Relaxed structures: I4/mmm In(001) on I-42d CuAlS2(110)

11 cells of In(001) on 3 of CuAlS2(110), with [210] along [1-10]; the film is strained by +1.9% and −4.6% in the plane and +3.2% along its normal. The learned potential PET-MAD placed the film on the substrate, for up to three pairs of terminations. DFT then relaxed up to 6 Å on each side of the interface, with the rest of the substrate held and the rest of the film rigid, and the same atoms of each slab alone.

The interface (Al30Cu30In55S60), relaxed in r2SCAN+rVV10:
175
Lattice="4.3384 6.0726 0 -14.9192 6.0726 0 0 0 43.2" pbc="T T F"
S -7.417 5.329 6.998
S -0.998 5.329 6.998
S -9.498 11.401 6.998
S -3.199 2.352 7.371
S -11.699 8.424 7.371
S -5.279 8.424 7.371
Al -7.75 3.421 7.919
Al -1.33 3.421 7.919
Cu -12.054 6.247 7.909
Cu -5.635 6.247 7.909
Cu 0.784 6.247 7.909
Al -9.831 9.493 7.919
Cu -8.305 5.835 9.019
Cu -1.885 5.835 9.019
Cu -10.386 11.908 9.019
S 0.036 2.184 9.179
Al -4.29 3.019 9.2
Al 2.129 3.019 9.2
S -8.464 8.257 9.179
S -2.045 8.257 9.179
Al -6.371 9.092 9.2
S -10.584 5.283 9.271
S -4.165 5.283 9.271
S 2.254 5.283 9.271
Cu -1.04 3.022 11.025
Cu -9.54 9.095 11.025
Cu -3.121 9.095 11.025
S -3.208 2.269 11.066
S -7.402 5.323 11.095
S -0.983 5.323 11.095
Al -11.686 6.083 11.066
Al -5.267 6.083 11.066
Al 1.153 6.083 11.066
S -11.708 8.342 11.066
S -5.289 8.342 11.066
S -9.483 11.396 11.095
Al 0 0 12.938
Cu -4.25 3.036 12.938
Cu 2.169 3.036 12.938
S -10.633 5.333 12.914
S -4.214 5.333 12.914
S 2.205 5.333 12.914
Al -8.5 6.073 12.938
Al -2.081 6.073 12.938
Cu -6.331 9.109 12.938
S 0.008 2.257 12.963
S -8.492 8.33 12.963
S -2.073 8.33 12.963
S -3.173 2.297 14.829
Al -7.46 3.036 14.804
Al -1.04 3.036 14.804
S -7.452 5.293 14.779
S -1.033 5.293 14.779
Cu -11.71 6.073 14.804
Cu -5.29 6.073 14.804
Cu 1.129 6.073 14.804
S -11.673 8.37 14.829
S -5.254 8.37 14.829
Al -9.54 9.109 14.804
S -9.533 11.366 14.779
S 0.036 2.297 16.645
S -8.464 8.37 16.645
S -2.044 8.37 16.645
Cu 0 0 16.67
Al -4.25 3.036 16.67
Al 2.169 3.036 16.67
S -10.661 5.293 16.694
S -4.242 5.293 16.694
S 2.177 5.294 16.694
Cu -8.5 6.073 16.67
Cu -2.081 6.073 16.67
Al -6.331 9.109 16.67
S -3.202 2.257 18.511
Cu -7.46 3.036 18.536
Cu -1.04 3.036 18.536
Al -11.71 6.073 18.536
Al -5.29 6.073 18.536
Al 1.129 6.073 18.536
S -11.702 8.33 18.511
S -5.283 8.33 18.511
Cu -9.54 9.109 18.536
S -7.423 5.333 18.56
S -1.004 5.333 18.56
S -9.504 11.406 18.56
S 2.224 5.314 20.346
Al 0.007 0.007 20.412
S 0.018 2.263 20.417
Cu -4.232 3.025 20.418
S -10.62 5.316 20.359
S -4.207 5.32 20.364
Al -8.493 6.079 20.414
Al -2.084 6.085 20.394
S -8.491 8.342 20.418
S -2.06 8.341 20.402
Cu -12.74 9.096 20.41
Cu -6.323 9.094 20.414
S -1.015 5.313 22.229
Cu -11.734 6.073 22.194
Cu -5.277 6.053 22.246
Cu 1.143 6.099 22.184
Al -3.123 9.087 22.248
S -3.144 2.308 22.302
Al -1.014 3.048 22.269
S -7.447 5.281 22.275
S -5.243 8.339 22.29
S -11.666 8.358 22.294
Al -9.547 9.119 22.264
S -9.563 11.397 22.307
S -8.429 8.306 24.04
S -1.995 8.305 24.031
Al 2.23 3.12 24.148
S -10.754 5.273 24.073
S -4.278 5.309 24.146
S 2.186 5.359 24.053
S 0.044 2.452 24.155
Al -4.194 3.057 24.184
Cu -8.581 5.995 24.176
Cu -2.063 5.969 24.194
Al -6.287 9.113 24.16
Cu -0.025 0.113 24.256
In 0.096 5.395 25.736
In -6.475 5.617 25.945
In -12.858 5.798 25.929
In -11.772 8.497 26.626
In -3.405 2.281 26.715
In -2.827 5.326 26.728
In -9.6 5.872 26.735
In -5.473 8.481 26.718
In -0.964 0.614 26.774
In -2.41 8.688 26.795
In -8.828 9.031 26.786
In 1.412 4.628 28.255
In 1.159 1.79 28.966
In -7.209 7.322 29.028
In -7.258 10.704 28.978
In -5.038 3.895 29.075
In -8.349 4.265 29.145
In -0.7 6.639 29.065
In -4.014 6.945 29.085
In -10.471 11.057 29.081
In -1.76 3.045 29.208
In -10.486 7.859 29.331
In -0.59 1.099 31.566
In -3.697 1.651 31.566
In 0.025 4.412 31.566
In -3.082 4.964 31.566
In -6.189 5.516 31.566
In -9.296 6.068 31.566
In -12.403 6.62 31.566
In -2.466 8.276 31.566
In -5.573 8.828 31.566
In -8.68 9.38 31.566
In -11.787 9.932 31.566
In 1.269 2.471 33.96
In -1.838 3.023 33.96
In -4.945 3.575 33.96
In -8.052 4.127 33.96
In -11.159 4.679 33.96
In 1.885 5.783 33.96
In -1.222 6.335 33.96
In -4.329 6.887 33.96
In -7.436 7.439 33.96
In -10.543 7.991 33.96
In -9.927 11.304 33.96
In -0.592 1.092 36.368
In -3.699 1.644 36.368
In 0.024 4.405 36.368
In -3.084 4.957 36.368
In -6.191 5.509 36.368
In -9.297 6.061 36.368
In -12.404 6.613 36.368
In -2.468 8.269 36.368
In -5.575 8.821 36.368
In -8.682 9.373 36.368
In -11.789 9.925 36.368

The strained slab of I4/mmm In(001) alone (In55), relaxed in r2SCAN+rVV10:
55
Lattice="4.3384 6.0726 0 -14.9192 6.0726 0 0 0 23.04" pbc="T T F"
In -0.624 1.062 6.714
In -3.736 1.62 6.721
In -0.014 4.356 6.727
In -3.122 4.914 6.723
In -6.228 5.488 6.725
In -9.333 6.043 6.726
In -12.434 6.607 6.732
In -2.496 8.25 6.721
In -5.596 8.798 6.725
In -8.702 9.36 6.719
In -11.818 9.899 6.721
In 1.249 2.451 9.143
In -1.859 3.007 9.139
In -4.97 3.562 9.14
In -8.079 4.115 9.135
In -11.187 4.662 9.131
In 1.857 5.774 9.124
In -1.246 6.322 9.126
In -4.347 6.869 9.128
In -7.454 7.424 9.133
In -10.557 7.979 9.135
In -9.958 11.292 9.132
In -0.541 1.091 11.524
In -3.648 1.643 11.524
In 0.075 4.403 11.524
In -3.032 4.955 11.524
In -6.139 5.507 11.524
In -9.246 6.059 11.524
In -12.353 6.611 11.524
In -2.417 8.267 11.524
In -5.524 8.819 11.524
In -8.63 9.371 11.524
In -11.738 9.923 11.524
In 1.319 2.462 13.918
In -1.788 3.014 13.918
In -4.895 3.566 13.918
In -8.002 4.118 13.918
In -11.109 4.67 13.918
In 1.934 5.774 13.918
In -1.173 6.326 13.918
In -4.28 6.878 13.918
In -7.387 7.431 13.918
In -10.494 7.982 13.918
In -9.878 11.295 13.918
In -0.543 1.084 16.326
In -3.65 1.636 16.326
In 0.073 4.396 16.326
In -3.034 4.948 16.326
In -6.141 5.5 16.326
In -9.248 6.052 16.326
In -12.355 6.604 16.326
In -2.418 8.26 16.326
In -5.525 8.812 16.326
In -8.632 9.364 16.326
In -11.739 9.916 16.326
